Relaxed surfaces of Mg2Co5SiB2 (P4/mbm)

Miller indices refer to the conventional cell with roughly a = 8.7 Å, c = 2.7 Å. A slab's termination, or an adsorbate's site, needn't be the most stable one. Unless it was free, the lattice is the bulk crystal's, which may come from another functional.

A (311) slab with NH3 added as an adsorbate (20 B, 50 Co, 3 H, 20 Mg, 1 N and 10 Si atoms), relaxed in r2SCAN with the first 53 atoms held:
104
Lattice="9.0624 0 0 -2.4489 11.6323 0 0 0 23.9354" pbc="T T F"
Co 2.897 10.955 6.18
Mg 0.195 6.832 6.303
Mg 4.369 8.658 6.266
B 1.547 3.308 6.469
Co 2.309 1.535 6.754
Mg -0.244 1.655 6.792
Co -0.229 4.257 6.79
Si 6.662 5.142 6.837
B 6.704 9.485 6.847
B 6.351 0.794 6.895
Mg 4.023 3.53 6.914
Co 2.059 5.206 6.91
Co 6.633 7.543 6.942
Si 0.785 10.97 6.909
Co 5.341 10.998 6.906
Co 6.484 2.84 7.094
Co 4.502 6.188 7.155
B 2.733 7.075 7.221
Co 1.973 8.957 7.313
Co -1.404 11.107 7.703
Co 4.637 1.106 7.833
B 0.689 5.069 8.28
Mg -0.526 8.713 8.26
Co 1.54 3.21 8.437
Co -1.073 6.041 8.611
Mg 3.584 10.413 8.553
Co 1.274 6.97 8.727
Co 5.961 9.287 8.674
B 5.972 11.31 8.744
Co 7.032 1.128 8.785
B 5.578 2.574 8.785
Si 2.487 1.084 8.89
Co 5.638 4.567 8.933
Si 5.791 6.916 8.892
Co 3.645 7.855 8.945
Mg 8.095 3.399 9.06
Mg 3.133 5.211 9.157
Co 1.016 10.64 9.239
B 1.886 8.813 9.263
Co 0.304 1.187 9.729
Co 3.842 2.802 9.764
B -0.137 6.821 10.185
Co 0.709 4.998 10.274
Mg -1.399 10.382 10.316
Mg 5.162 0.562 10.445
Co 7.172 7.762 10.546
Co 5.156 11.051 10.562
B 7.626 1.429 10.703
Si 1.674 2.864 10.718
Co 6.205 2.864 10.718
B 4.785 4.298 10.733
Co 0.45 8.68 10.718
Si 4.981 8.68 10.718
Co 4.802 6.308 10.871
Co 2.788 9.597 10.89
Mg 7.249 5.164 10.989
Mg 2.295 6.978 11.121
Co 2.64 0.724 11.164
B 1.036 10.539 11.26
Co -0.495 2.926 11.669
Co 3.042 4.543 11.708
Co -0.121 6.72 12.196
B -0.985 8.548 12.168
Mg 0.214 0.516 12.274
Mg 4.314 2.329 12.371
Co 6.771 1.159 12.505
Si 0.862 4.645 12.549
Co 6.32 9.505 12.489
Si 4.182 10.447 12.531
B 6.83 3.152 12.65
Co 5.378 4.601 12.647
B 3.986 6.05 12.691
Co -0.374 10.386 12.733
Co 4 8.074 12.754
Co 1.972 11.311 12.849
Mg 6.363 6.946 12.862
Co 1.807 2.519 12.995
B 2.658 0.661 13.157
Mg 1.419 8.656 13.182
Co 7.773 4.618 13.604
Co 2.297 6.269 13.737
Co -1.109 8.373 14.115
B -1.824 10.273 14.23
Co 5.918 2.892 14.339
Co 5.47 11.171 14.285
Co 1.276 0.527 14.515
Mg 8.376 2.194 14.517
B 6.065 4.938 14.54
Si 0.112 6.365 14.519
Co 4.626 6.36 14.526
Co 3.356 9.823 14.468
Si 5.751 0.592 14.611
Co 3.581 1.483 14.637
Mg 3.583 4.081 14.626
B 3.28 7.883 14.587
Co 1.034 4.175 14.685
B 1.803 2.405 14.968
Co 7.061 6.441 15.23
Mg 5.59 8.704 15.184
Mg 0.688 10.565 15.226
H 0.052 8.682 16.88
H 1.659 8.898 17.035
N 0.771 9.395 17.015
H 0.629 9.819 17.926

A (110) slab (16 B, 40 Co, 16 Mg and 8 Si atoms), relaxed in r2SCAN:
80
Lattice="5.4397 0 0 0 12.2254 0 0 0 26.5454" pbc="T T F"
Si 2.72 6.175 7.465
Si 0 12.163 7.465
Mg 0 3.028 8.039
Mg 2.72 3.085 8.039
Co 1.354 7.836 8.115
Co 4.085 7.836 8.115
Co 1.365 10.502 8.115
Co 4.074 10.502 8.115
B 2.72 9.129 8.592
B 0 9.209 8.592
Co 1.364 0.9 8.913
Co 4.076 0.9 8.913
Co 1.356 5.213 8.913
Co 4.083 5.213 8.913
B 0 1.548 10.202
B 2.72 1.556 10.227
Co 1.36 3.056 10.215
Co 4.08 3.056 10.215
B 0 4.556 10.227
B 2.72 4.565 10.202
Mg 0 7.015 10.212
Mg 2.72 7.024 10.242
Co 1.36 9.169 10.213
Co 4.08 9.169 10.213
Mg 0 11.314 10.242
Mg 2.72 11.323 10.212
Co 1.357 0.896 11.567
Co 4.083 0.896 11.567
Co 1.363 5.216 11.567
Co 4.077 5.216 11.567
B 0 9.169 11.691
B 2.72 9.17 11.691
Mg 0 3.058 12.37
Mg 2.72 3.055 12.37
Co 1.36 7.841 12.382
Co 4.08 7.841 12.382
Co 1.36 10.497 12.382
Co 4.08 10.497 12.382
Si 2.72 0.002 13.268
Si 0 6.111 13.268
Si 2.72 6.115 13.277
Si 0 12.223 13.277
Co 1.36 1.729 14.164
Co 4.08 1.729 14.164
Co 1.36 4.384 14.164
Co 4.08 4.384 14.164
Mg 0 9.17 14.176
Mg 2.72 9.168 14.176
B 0 3.056 14.854
B 2.72 3.057 14.854
Co 1.357 7.009 14.979
Co 4.083 7.009 14.979
Co 1.363 11.329 14.979
Co 4.077 11.329 14.979
Mg 0 0.903 16.334
Mg 2.72 0.911 16.303
Co 1.36 3.056 16.333
Co 4.08 3.056 16.333
Mg 0 5.201 16.303
Mg 2.72 5.21 16.334
B 0 7.661 16.344
B 2.72 7.669 16.319
Co 1.36 9.169 16.331
Co 4.08 9.169 16.331
B 0 10.669 16.319
B 2.72 10.677 16.344
Co 1.364 7.012 17.633
Co 4.076 7.012 17.633
Co 1.356 11.326 17.633
Co 4.083 11.326 17.633
B 2.72 3.016 17.953
B 0 3.096 17.953
Co 1.354 1.724 18.43
Co 4.085 1.724 18.43
Co 1.365 4.389 18.43
Co 4.074 4.389 18.43
Mg 0 9.14 18.506
Mg 2.72 9.198 18.506
Si 2.72 0.062 19.08
Si 0 6.05 19.08

A (110) slab (8 B, 20 Co, 8 Mg and 4 Si atoms), relaxed in r2SCAN with the first 17 atoms held:
40
Lattice="2.7198 0 0 0 12.2254 0 0 0 27.1848" pbc="T T F"
B 0 1.55 11.767
Co 1.36 3.056 11.767
B 0 4.562 11.767
Mg 0 7.023 11.767
Co 1.36 9.169 11.767
Mg 0 11.315 11.767
Co 1.36 0.882 13.098
Co 1.36 5.23 13.098
B 0 9.169 13.273
Mg 0 3.056 13.912
Co 1.36 7.838 13.94
Co 1.36 10.5 13.94
Si 0 0 14.823
Si 0 6.113 14.823
Co 1.36 1.725 15.705
Co 1.36 4.388 15.705
Mg 0 9.169 15.734
B 0 3.056 7.397
Co 1.36 1.733 7.869
Co 1.36 4.38 7.869
Si 0 6.117 8.727
Si 0 12.221 8.727
Co 1.36 7.814 9.587
Co 1.36 10.524 9.587
Mg 0 3.056 9.682
B 0 9.169 10.167
Co 1.36 0.887 10.456
Co 1.36 5.226 10.456
B 0 3.056 16.471
Co 1.36 7.01 16.507
Co 1.36 11.328 16.507
Mg 0 0.907 17.886
Co 1.36 3.056 17.874
Mg 0 5.205 17.886
B 0 7.646 17.872
Co 1.36 9.169 17.866
B 0 10.692 17.872
Co 1.36 7.069 19.13
Co 1.36 11.269 19.13
Mg 0 9.169 20.1

A (100) slab (8 B, 20 Co, 8 Mg and 4 Si atoms), relaxed in r2SCAN with the first 20 atoms held:
40
Lattice="2.7198 0 0 0 8.6446 0 0 0 31.1571" pbc="T T F"
B 0 1.065 11.482
Co 1.36 2.478 11.951
Co 1.36 0 12.547
Si 0 4.322 12.547
Co 1.36 6.166 13.143
B 0 7.58 13.612
Mg 0 1.517 14.065
Co 1.36 3.726 14.391
Co 1.36 8.049 15.026
Mg 0 5.84 15.352
B 0 3.257 15.805
Co 1.36 1.844 16.274
Si 0 0 16.87
Co 1.36 4.322 16.87
Co 1.36 6.801 17.466
B 0 5.387 17.935
Mg 0 2.805 18.387
Co 1.36 0.596 18.713
Co 1.36 4.918 19.348
Mg 0 7.127 19.675
B 0 3.115 7.453
Co 1.36 1.777 7.715
Co 1.36 4.347 8.107
Si 0 8.593 8.263
Co 1.36 6.798 8.821
B 0 5.393 9.227
Mg 0 2.836 9.781
Co 1.36 0.602 10.095
Co 1.36 4.903 10.676
Mg 0 7.121 11.011
B 0 1.049 20.134
Co 1.36 2.443 20.61
Co 1.36 0.013 21.211
Si 0 4.315 21.157
Co 1.36 6.162 21.75
B 0 7.551 22.276
Mg 0 1.54 22.861
Co 1.36 3.785 22.874
Co 1.36 7.925 23.607
Mg 0 5.7 24.027

A (311) slab (24 B, 60 Co, 24 Mg and 12 Si atoms), relaxed in r2SCAN:
120
Lattice="9.0624 0 0 -2.4489 11.6323 0 0 0 25.8635" pbc="T T F"
Co 2.901 10.955 7.428
Mg 4.373 8.66 7.514
Mg 0.195 6.826 7.553
B 1.542 3.31 7.735
Co 2.304 1.537 8.009
Mg -0.248 1.66 8.041
B 6.352 0.8 8.141
Co -0.229 4.259 8.052
Si 6.663 5.148 8.091
B 6.701 9.488 8.101
Mg 4.021 3.532 8.165
Co 2.057 5.206 8.168
Co 6.635 7.547 8.187
Si 0.78 10.974 8.151
Co 5.339 11.005 8.162
Co 6.482 2.843 8.344
Co 4.501 6.188 8.402
B 2.732 7.076 8.468
Co 1.977 8.964 8.558
Co -1.409 11.112 8.953
Co 4.635 1.107 9.075
B 0.694 5.066 9.548
Mg -0.526 8.714 9.497
Co 1.54 3.208 9.706
Mg 3.588 10.415 9.8
Co -1.072 6.038 9.867
Co 5.956 9.286 9.927
Co 7.032 1.128 10.035
B 5.569 2.575 10.028
Co 1.275 6.973 9.972
B 5.967 11.307 10.008
Si 2.492 1.085 10.142
Si 5.794 6.914 10.136
Co 5.637 4.57 10.186
Co 3.653 7.86 10.188
Mg 8.095 3.4 10.309
Mg 3.137 5.213 10.404
B 1.899 8.818 10.507
Co 1.02 10.644 10.476
Co 0.309 1.189 10.983
Co 3.836 2.808 11.018
B -0.133 6.82 11.433
Co 0.711 4.996 11.549
Mg -1.396 10.385 11.544
Mg 5.159 0.567 11.675
Co 7.167 7.758 11.797
Co 5.149 11.043 11.831
B 7.63 1.422 11.94
Co 0.453 8.685 11.943
Si 1.674 2.857 12.01
Co 6.203 2.864 11.958
B 4.783 4.3 11.987
Si 4.971 8.675 11.982
Co 4.818 6.311 12.128
Co 2.805 9.615 12.135
Mg 7.25 5.169 12.234
Mg 2.307 6.988 12.335
Co 2.645 0.734 12.415
B 1.051 10.545 12.478
Co -0.503 2.922 12.914
Co 3.035 4.542 12.949
Co -0.113 6.729 13.449
B -0.968 8.551 13.386
Mg 0.225 0.476 13.528
Mg 4.344 2.295 13.63
Co 6.777 1.152 13.736
Co 6.341 9.481 13.729
B 6.811 3.164 13.876
Si 0.858 4.607 13.854
Co 5.391 4.599 13.905
B 3.965 6.042 13.923
Co -0.37 10.411 13.92
Si 4.175 10.421 13.881
Co 3.996 8.053 14.032
Co 1.978 11.337 14.067
Mg 6.435 6.896 14.188
Co 1.821 2.468 14.315
Mg 1.479 8.711 14.319
B 2.665 0.644 14.431
Co 7.758 4.655 14.845
Co 2.223 6.274 14.88
Co -0.936 8.452 15.387
B -1.815 10.278 15.356
Mg 8.457 2.25 15.46
Mg 3.5 4.064 15.554
Si 5.801 0.549 15.728
Co 5.957 2.893 15.677
Si 0.04 6.378 15.721
Co 5.492 11.235 15.675
B 6.025 4.889 15.835
Co 4.563 6.335 15.828
Co 1.257 0.49 15.892
B 3.179 7.789 15.855
Co 3.189 9.81 15.936
Co 3.604 1.425 15.996
Mg 5.557 8.681 16.064
Co 0.992 4.255 16.157
B 1.838 2.398 16.315
Mg 0.609 10.382 16.367
Co 6.96 6.356 16.788
Co 1.492 7.984 16.91
Co -1.893 10.132 17.305
B 8.863 0.388 17.396
Co 7.094 1.276 17.461
Co 5.113 4.62 17.52
Co 0.475 2.258 17.696
Mg 7.573 3.932 17.699
B 5.243 6.664 17.723
Si -0.697 8.122 17.712
Co 3.806 8.091 17.702
Co 2.511 11.549 17.676
Si 4.932 2.316 17.772
Co 2.761 3.205 17.812
Mg 2.78 5.803 17.823
B 2.444 9.608 17.763
Co 0.228 5.927 17.854
B 0.99 4.154 18.128
Mg 2.337 0.637 18.311
Mg 4.772 10.436 18.349
Co 6.245 8.141 18.435

A (210) slab (12 B, 30 Co, 12 Mg and 6 Si atoms), relaxed in r2SCAN with the first 26 atoms held:
60
Lattice="2.7198 0 0 0 19.33 0 0 0 26.123" pbc="T T F"
Mg 0 12.276 11.026
Co 1.36 1.641 11.146
Co 1.36 5.799 11.129
Co 1.36 9.957 11.111
Si 0 15.464 11.129
Mg 0 18.651 11.231
Mg 0 7.835 11.807
Co 1.36 14.081 12.486
Co 1.36 16.822 12.511
B 0 5.323 12.557
B 0 10.169 12.585
Co 1.36 3.849 12.77
Si 0 1.933 13.062
Co 1.36 11.598 13.062
Co 1.36 0.017 13.353
B 0 13.027 13.538
Co 1.36 6.374 13.612
Co 1.36 9.115 13.637
B 0 17.873 13.566
Mg 0 15.361 14.316
Mg 0 4.545 14.892
Co 1.36 2.225 14.977
Si 0 7.732 14.995
Co 1.36 13.239 15.012
Co 1.36 17.397 14.995
Mg 0 10.919 15.097
Mg 0 0.632 7.071
Co 1.36 17.68 7.325
Si 0 3.893 7.574
Mg 0 15.499 7.858
Co 1.36 2.404 8.587
Co 1.36 5.301 8.658
B 0 17.841 8.69
B 0 12.996 8.789
Co 1.36 11.596 8.914
Si 0 9.687 9.201
Co 1.36 19.307 9.189
Co 1.36 7.815 9.49
Co 1.36 14.13 9.607
B 0 1.367 9.707
B 0 6.371 9.684
Co 1.36 16.811 9.784
Mg 0 3.766 10.444
Mg 0 0.106 15.584
Co 1.36 6.346 16.327
Co 1.36 9.083 16.385
B 0 2.369 16.503
Co 1.36 15.452 16.637
B 0 16.948 16.577
Co 1.36 3.831 16.924
Si 0 13.563 16.898
Co 1.36 11.683 17.176
Co 1.36 18.118 17.339
Co 1.36 1.274 17.405
B 0 5.297 17.408
B 0 10.196 17.467
Mg 0 7.657 18.229
Co 1.36 5.42 18.783
Co 1.36 9.801 18.777
Mg 0 3.031 18.972

A (310) slab (16 B, 40 Co, 16 Mg and 8 Si atoms), relaxed in r2SCAN with the first 33 atoms held:
80
Lattice="2.7198 0 0 0 27.3367 0 0 0 25.9283" pbc="T T F"
Mg 0 22.422 10.853
Co 1.36 18.34 11.243
B 0 19.829 11.241
Si 0 2.734 11.261
B 0 12.975 11.28
Co 1.36 14.464 11.278
Si 0 16.402 11.261
Mg 0 10.382 11.668
Mg 0 5.875 11.813
B 0 24.623 11.954
Co 1.36 8.183 12.057
Co 1.36 1.173 12.409
Co 1.36 20.721 12.433
Co 1.36 12.302 12.627
Co 1.36 25.97 12.627
Co 1.36 3.882 12.821
Co 1.36 23.43 12.846
Co 1.36 16.42 13.198
B 0 27.317 13.301
Mg 0 18.728 13.442
Mg 0 14.221 13.587
B 0 4.774 14.014
Co 1.36 6.263 14.012
Si 0 8.201 13.994
Co 1.36 10.139 13.976
B 0 11.628 13.974
Si 0 21.869 13.994
Mg 0 2.181 14.401
Mg 0 25.01 14.546
B 0 16.422 14.687
Co 1.36 27.319 14.79
Co 1.36 20.309 15.143
Co 1.36 12.52 15.167
Co 1.36 1.217 7.208
Co 1.36 20.415 7.491
Co 1.36 5.5 7.809
Mg 0 7.762 7.868
Mg 0 3.238 8.048
B 0 0.671 8.46
B 0 21.288 8.513
Co 1.36 26.501 8.547
Co 1.36 22.752 8.597
Si 0 24.629 8.585
Si 0 10.877 8.814
Mg 0 18.503 8.825
Mg 0 14.203 8.993
B 0 5.425 9.182
Co 1.36 16.35 9.468
Co 1.36 9.303 9.631
Co 1.36 1.598 9.692
Co 1.36 6.821 9.878
Co 1.36 20.468 9.892
Co 1.36 12.166 10.036
Co 1.36 4.272 10.13
Co 1.36 24.627 10.501
B 0 8.109 10.599
Mg 0 26.935 10.702
Co 1.36 4.095 15.351
Co 1.36 17.75 15.37
Co 1.36 15.233 15.629
Co 1.36 22.979 15.692
Co 1.36 8.233 15.933
Mg 0 10.468 16.148
B 0 19.129 16.069
Mg 0 6.033 16.231
Si 0 0.012 16.717
Co 1.36 1.917 16.708
Si 0 13.675 16.716
B 0 23.993 16.661
Co 1.36 25.404 16.731
B 0 3.393 16.847
Mg 0 21.35 17.208
Mg 0 16.778 17.353
Co 1.36 19.103 17.447
B 0 8.157 17.502
Co 1.36 4.431 17.757
Co 1.36 12.096 17.786
Co 1.36 6.948 18.135
Co 1.36 9.53 18.204
B 0 10.903 18.45

A (211) slab (20 B, 50 Co, 20 Mg and 10 Si atoms), relaxed in r2SCAN with the first 36 atoms held:
100
Lattice="9.0624 0 0 -1.6326 10.0824 0 0 0 25.4524" pbc="T T F"
Co 3.841 1.095 10.675
Co 3.63 6.235 10.838
Co 5.958 7.682 10.823
Mg 3.534 8.847 10.897
B 1.874 7.086 11.345
B 5.997 9.634 11.329
Si 1.674 0.967 11.619
Co 6.205 0.967 11.619
Co 0.698 3.124 11.629
Co 1.018 8.893 11.609
B 4.781 2.384 11.909
B -0.158 4.931 11.893
Mg 7.244 3.17 12.341
Co 4.821 4.336 12.415
Co 7.148 5.782 12.4
Co 8.57 0.839 12.563
Co 0.45 6.676 12.731
Si 4.981 6.676 12.731
Mg 7.657 8.41 12.672
Mg 2.305 4.942 12.79
Co 3.025 2.431 12.899
Co 5.141 9.017 13.048
Mg 4.35 0.1 13.122
Co 2.814 7.57 13.062
B 6.813 0.886 13.553
B 1.058 8.421 13.569
Co 1.834 0.146 13.833
Si 0.858 2.303 13.843
Co 5.389 2.303 13.843
Co -0.119 4.459 13.853
B 3.965 3.719 14.134
B -0.974 6.266 14.117
Mg 6.428 4.505 14.565
Co 4.004 5.671 14.639
Co 6.332 7.118 14.625
Co 7.753 2.175 14.788
Si 1.655 8.317 7.264
Co 2.523 6.241 7.37
Co 2.302 0.419 7.499
B 1.494 2.196 7.541
Mg 8.752 0.413 7.578
B 6.269 0.046 7.651
Mg 4.035 2.436 7.93
Mg 0.015 5.703 7.917
Co 6.553 1.801 8.131
Co -0.272 3.03 8.067
Si 6.658 4.068 8.225
Co -0.482 8.369 8.215
Co 1.978 4.027 8.253
Mg 4.417 7.627 8.336
Co 2.961 9.918 8.409
Co 4.512 5.006 8.664
Co 6.677 6.328 8.742
B 6.811 8.261 9.032
B 2.74 5.697 9.144
Co 1.549 1.756 9.448
Co 1.85 7.528 9.414
Co 5.396 9.703 9.388
Si 0.849 9.663 9.513
B 5.589 1.072 9.668
B 0.673 3.591 9.664
Mg 8.122 1.78 10.142
Co 5.627 3.013 10.196
Co 7.975 4.441 10.188
Co -1.339 9.584 10.329
Mg -0.579 7.052 10.41
Mg 3.136 3.59 10.491
Co 1.256 5.347 10.498
Si 5.795 5.326 10.547
Si 4.156 8.012 14.925
Mg 6.832 9.785 14.908
Mg 1.509 6.325 15.032
Co -0.358 7.999 14.971
Co 2.186 3.743 15.101
Co 5.958 0.276 15.259
Mg 3.481 1.487 15.329
Co 2.003 8.898 15.273
B 5.995 2.202 15.782
B 0.235 9.744 15.785
Co 4.537 3.652 16.033
Co -0.885 5.804 16.045
Co 0.968 1.507 16.103
Si -0.015 3.664 16.132
B 3.129 5.08 16.324
B 7.243 7.566 16.361
Co 5.497 8.448 16.697
Co 3.324 7.014 16.83
Co 6.844 3.476 16.943
Mg 5.773 5.882 17.093
Co -1.155 9.27 17.075
Co 1.45 5.037 17.191
Si 3.371 9.343 17.192
Co 2.88 0.163 17.364
Mg 7.656 0.982 17.387
Co 5.076 1.611 17.384
Mg 0.785 7.613 17.467
Mg 2.6 2.689 17.842
B 1.165 0.714 17.878
B 5.102 3.519 17.944
Co 3.763 4.87 18.094

A (111) slab (20 B, 50 Co, 20 Mg and 10 Si atoms), relaxed in r2SCAN:
100
Lattice="9.0624 0 0 0.8163 9.0256 0 0 0 26.7448" pbc="T T F"
Mg 2.728 1.238 7.089
B 0.837 2.919 7.379
Mg 1.393 5.431 7.746
Co 3.957 5.966 7.737
Co 2.134 7.953 7.75
B 4.995 0.387 7.942
Co 0.256 1.249 7.983
Co 6.23 4.545 8.055
Si 4.139 3.803 8.431
Co 8.607 3.771 8.434
Si 9.044 8.246 8.416
Co 4.447 8.264 8.412
Mg 6.8 2.005 8.45
Co 2.009 3.008 8.908
Co 8.153 6.189 9.008
B 3.04 6.93 9.065
Co 4.275 1.608 9.24
Co 6.913 8.667 9.269
B 9.253 2.305 9.619
Mg 5.665 6.425 9.573
Mg 1.909 0.514 9.694
B 7.214 4.55 9.654
Co 3.137 5.195 10.032
Co 1.338 7.172 10.058
B 5.125 8.822 10.222
Co 8.391 0.611 10.351
Co 5.475 3.795 10.36
Mg 0.657 4.717 10.476
Si 3.323 3.033 10.915
Co 7.826 3.02 10.869
Co 3.712 7.525 10.909
Si 8.251 7.535 10.887
Mg 5.987 1.344 11.198
Co 1.129 2.249 11.427
Co 7.276 5.443 11.454
B 2.285 6.229 11.529
Co 3.472 0.829 11.769
Co 6.083 7.904 11.763
B 8.44 1.544 12.12
B 6.42 3.76 12.13
Mg 4.767 5.58 12.105
Mg 1.848 8.746 12.138
Co 2.326 4.464 12.497
Co 9.589 6.425 12.5
B 4.33 8.085 12.74
Co 4.667 3.055 12.835
Co 8.399 8.883 12.829
Mg 8.872 3.966 13.001
Si 2.49 2.275 13.372
Co 7.022 2.275 13.372
Co 2.899 6.788 13.372
Si 7.43 6.788 13.372
Mg 5.172 0.585 13.743
Co 0.314 1.495 13.91
Co 6.461 4.693 13.916
B 1.468 5.491 14.005
Co 2.655 0.087 14.248
Co 5.271 7.151 14.245
B 7.623 0.791 14.615
B 5.603 3.007 14.624
Mg 3.949 4.831 14.607
Mg 1.03 7.996 14.64
Co 1.509 3.721 14.975
Co 8.776 5.672 14.982
B 3.512 7.347 15.216
Co 3.852 2.301 15.318
Co 7.584 8.133 15.291
Mg 8.056 3.206 15.546
Si 1.658 1.517 15.829
Co 2.085 6.051 15.836
Co 6.217 1.53 15.875
Si 6.609 6.041 15.858
Mg 5.14 8.859 16.269
Co 8.568 0.756 16.385
Co 5.652 3.94 16.394
B 0.673 4.755 16.523
Co 4.46 6.404 16.686
Co 2.66 8.382 16.713
B 6.829 0.001 17.091
B 4.79 2.246 17.126
Mg 3.072 4.037 17.051
Mg 9.195 7.151 17.172
Co 0.706 2.943 17.504
Co 7.947 4.909 17.475
B 2.758 6.646 17.68
Co 6.707 7.388 17.737
Co 2.972 1.543 17.837
Si 0.842 0.747 18.314
Co 5.436 0.78 18.311
Mg 7.243 2.546 18.294
Co 1.35 5.312 18.332
Si 5.816 5.331 18.329
Co 7.813 0.006 18.689
Co 4.725 3.302 18.762
B 9.048 4.164 18.803
Co 3.663 5.623 18.995
Co 1.84 7.611 19.008
Mg 4.404 8.145 18.999
B 4.144 1.632 19.365
Mg 2.253 3.313 19.656
